Relaxed structures: MgNi4P2

One point defect at a time was put into MgNi4P2: Ni-on-Mg antisite; Ni vacancy; P-on-Ni antisite. The perfect cell has 28 atoms. Its lattice was held, and the atoms relaxed.

MgNi4P2 (P42/mnm), relaxed in r2SCAN:
{"group": "P4_2/mnm", "cell": {"a": 6.971, "c": 3.465}, "sites": [["Mg", "2a", 0, 0, 0], ["Ni", "8i", 0.0726, 0.3239, 0.5], ["P", "4f", 0.2307, 0.7693, 0.5]]}

MgNi4P2 (P42/mnm), relaxed in PBEsol:
{"group": "P4_2/mnm", "cell": {"a": 6.943, "c": 3.463}, "sites": [["Mg", "2a", 0, 0, 0], ["Ni", "8i", 0.0735, 0.3248, 0.5], ["P", "4f", 0.2303, 0.7697, 0.5]]}

A neutral Ni-on-Mg antisite in MgNi4P2 (P42/mnm), 28-atom cell, relaxed in r2SCAN:
{"group": "Amm2", "cell": {"a": 6.93, "b": 9.858, "c": 9.858}, "sites": [["Mg", "2b", 0.5, 0, 0.9964], ["Mg", "4c", 0.2446, 0, 0.4981], ["Ni", "2a", 0, 0, 0.0741], ["Ni", "4d", 0, 0.1266, 0.6922], ["Ni", "4d", 0, 0.1287, 0.3074], ["Ni", "4e", 0.5, 0.125, 0.2993], ["Ni", "4e", 0.5, 0.1254, 0.6939], ["Ni", "8f", 0.2521, 0.1975, 0.1241], ["Ni", "8f", 0.254, 0.1962, 0.871], ["P", "4c", 0.2462, 0, 0.2309], ["P", "4c", 0.247, 0, 0.7648], ["P", "4d", 0, 0.2467, 0.9984], ["P", "4e", 0.5, 0.2308, 0.497]]}

A neutral Ni-on-Mg antisite in MgNi4P2 (P42/mnm), 28-atom cell, relaxed in PBEsol:
{"group": "Amm2", "cell": {"a": 6.925, "b": 9.819, "c": 9.819}, "sites": [["Mg", "2b", 0.5, 0, 0.9969], ["Mg", "4c", 0.2441, 0, 0.4982], ["Ni", "2a", 0, 0, 0.0703], ["Ni", "4d", 0, 0.1269, 0.6923], ["Ni", "4d", 0, 0.1286, 0.3069], ["Ni", "4e", 0.5, 0.1248, 0.2986], ["Ni", "4e", 0.5, 0.1251, 0.6952], ["Ni", "8f", 0.2524, 0.1981, 0.1243], ["Ni", "8f", 0.2542, 0.197, 0.8711], ["P", "4c", 0.2455, 0, 0.2304], ["P", "4c", 0.2461, 0, 0.7658], ["P", "4d", 0, 0.2452, 0.9983], ["P", "4e", 0.5, 0.2299, 0.4973]]}

A neutral Ni vacancy in MgNi4P2 (P42/mnm), 28-atom cell, relaxed in r2SCAN:
27
Lattice="0 0 6.9295 6.9708 0 0 0 6.9708 0" pbc="T T T"
Ni 3.977 1.237 0
P 1.851 1.881 0
Ni 5.722 2.98 0
P 5.1 5.081 0
Ni 2.935 5.69 0
Mg 0.028 6.936 0
Ni 2.255 0.509 1.721
P 5.37 1.619 1.726
Ni 0.524 2.294 1.717
Mg 3.465 3.479 1.714
Ni 6.47 4.699 1.743
P 1.608 5.349 1.717
Ni 4.709 6.468 1.715
Ni 4.004 1.227 3.465
P 1.892 1.873 3.465
Ni 5.755 2.986 3.465
Ni 1.267 3.993 3.465
P 5.073 5.109 3.465
Ni 2.971 5.788 3.465
Mg 0.021 6.95 3.465
Ni 2.255 0.509 5.209
P 5.37 1.619 5.203
Ni 0.524 2.294 5.212
Mg 3.465 3.479 5.216
Ni 6.47 4.699 5.187
P 1.608 5.349 5.212
Ni 4.709 6.468 5.215

A neutral Ni vacancy in MgNi4P2 (P42/mnm), 28-atom cell, relaxed in PBEsol:
27
Lattice="0 0 6.9254 6.9429 0 0 0 6.9429 0" pbc="T T T"
Ni 3.965 1.228 0
P 1.845 1.899 0
Ni 5.714 2.96 0
P 5.079 5.059 0
Ni 2.923 5.669 0
Mg 0.024 6.922 0
Ni 2.25 0.512 1.713
P 5.352 1.609 1.725
Ni 0.528 2.291 1.72
Mg 3.459 3.467 1.719
Ni 6.437 4.676 1.74
P 1.597 5.322 1.709
Ni 4.681 6.436 1.714
Ni 3.992 1.214 3.463
P 1.884 1.861 3.463
Ni 5.737 2.968 3.463
Ni 1.253 3.982 3.463
P 5.048 5.087 3.463
Ni 2.946 5.77 3.463
Mg 0.021 6.92 3.463
Ni 2.25 0.512 5.213
P 5.352 1.609 5.2
Ni 0.528 2.291 5.206
Mg 3.459 3.467 5.206
Ni 6.437 4.676 5.186
P 1.597 5.322 5.217
Ni 4.681 6.436 5.212

A neutral P-on-Ni antisite in MgNi4P2 (P42/mnm), 28-atom cell, relaxed in r2SCAN:
28
Lattice="0 0 6.9295 6.9708 0 0 0 6.9708 0" pbc="T T T"
Mg 6.949 0.006 0
Ni 3.993 1.267 0
P 1.915 1.823 0
Ni 5.683 2.986 0
P 0.764 3.775 0
P 5.015 5.106 0
Ni 2.922 5.718 0
Ni 2.279 0.533 1.744
P 5.358 1.587 1.744
Ni 0.485 2.23 1.731
Ni 6.548 4.713 1.676
Ni 4.745 6.458 1.725
Mg 3.524 3.515 1.788
P 1.648 5.448 1.791
Mg 0.007 0.018 3.465
Ni 4.003 1.226 3.465
P 1.908 1.906 3.465
Ni 5.76 2.987 3.465
Ni 1.301 3.992 3.465
P 5.144 5.079 3.465
Ni 3.054 5.764 3.465
Mg 3.524 3.515 5.141
P 1.648 5.448 5.139
Ni 2.279 0.533 5.186
P 5.358 1.587 5.185
Ni 0.485 2.23 5.198
Ni 4.745 6.458 5.204
Ni 6.548 4.713 5.253

A neutral P-on-Ni antisite in MgNi4P2 (P42/mnm), 28-atom cell, relaxed in PBEsol:
28
Lattice="0 0 6.9254 6.9429 0 0 0 6.9429 0" pbc="T T T"
Mg 6.915 0.014 0
Ni 3.994 1.255 0
P 1.918 1.821 0
Ni 5.704 2.969 0
P 0.818 3.833 0
P 4.988 5.073 0
Ni 2.876 5.637 0
Ni 2.283 0.525 1.738
P 5.347 1.586 1.741
Ni 0.507 2.235 1.723
Ni 6.494 4.693 1.688
Ni 4.707 6.43 1.715
Mg 3.502 3.492 1.783
P 1.618 5.429 1.806
Mg 6.93 0.036 3.463
Ni 4.001 1.215 3.463
P 1.909 1.89 3.463
Ni 5.747 2.969 3.463
Ni 1.28 3.971 3.463
P 5.113 5.059 3.463
Ni 3.034 5.734 3.463
Mg 3.502 3.492 5.142
P 1.618 5.429 5.119
Ni 2.283 0.525 5.187
P 5.347 1.586 5.185
Ni 0.507 2.235 5.203
Ni 6.494 4.693 5.237
Ni 4.707 6.43 5.21
